Relaxed crystal structures

FeRuIrAl (P4mm), relaxed in r2SCAN:
{"group": "P4mm", "cell": {"a": 2.99, "c": 5.968}, "sites": [["Fe", "1a", 0, 0, 0], ["Al", "1a", 0, 0, 0.4894], ["Ru", "1b", 0.5, 0.5, 0.2405], ["Ir", "1b", 0.5, 0.5, 0.743]]}

Os2FeAl (P-3m1), relaxed in r2SCAN:
{"group": "P-3m1", "cell": {"a": 2.747, "c": 8.299}, "sites": [["Fe", "1a", 0, 0, 0], ["Al", "1b", 0, 0, 0.5], ["Os", "2d", "1/3", "2/3", 0.2443]]}

Al2CrTe4 (P-3m1), relaxed in r2SCAN:
{"group": "P-3m1", "cell": {"a": 4.181, "c": 14.317}, "sites": [["Cr", "1a", 0, 0, 0], ["Te", "2d", "1/3", "2/3", 0.1023], ["Al", "2d", "1/3", "2/3", 0.2815], ["Te", "2d", "2/3", "1/3", 0.3657]]}

FeRu3Os2Al4 (P4/mmm), relaxed in r2SCAN:
{"group": "P4/mmm", "cell": {"a": 2.975, "c": 14.94}, "sites": [["Fe", "1a", 0, 0, 0], ["Os", "2h", 0.5, 0.5, 0.0972], ["Al", "2g", 0, 0, 0.2037], ["Ru", "2h", 0.5, 0.5, 0.2995], ["Al", "2g", 0, 0, 0.4005], ["Ru", "1d", 0.5, 0.5, 0.5]]}

LaFeAlGe2 (P3m1), relaxed in r2SCAN:
{"group": "P3m1", "cell": {"a": 4.175, "c": 7.202}, "sites": [["La", "1a", 0, 0, 0], ["Ge", "1b", "1/3", "2/3", 0.2786], ["Fe", "1b", "1/3", "2/3", 0.6287], ["Al", "1c", "2/3", "1/3", 0.3879], ["Ge", "1c", "2/3", "1/3", 0.7355]]}
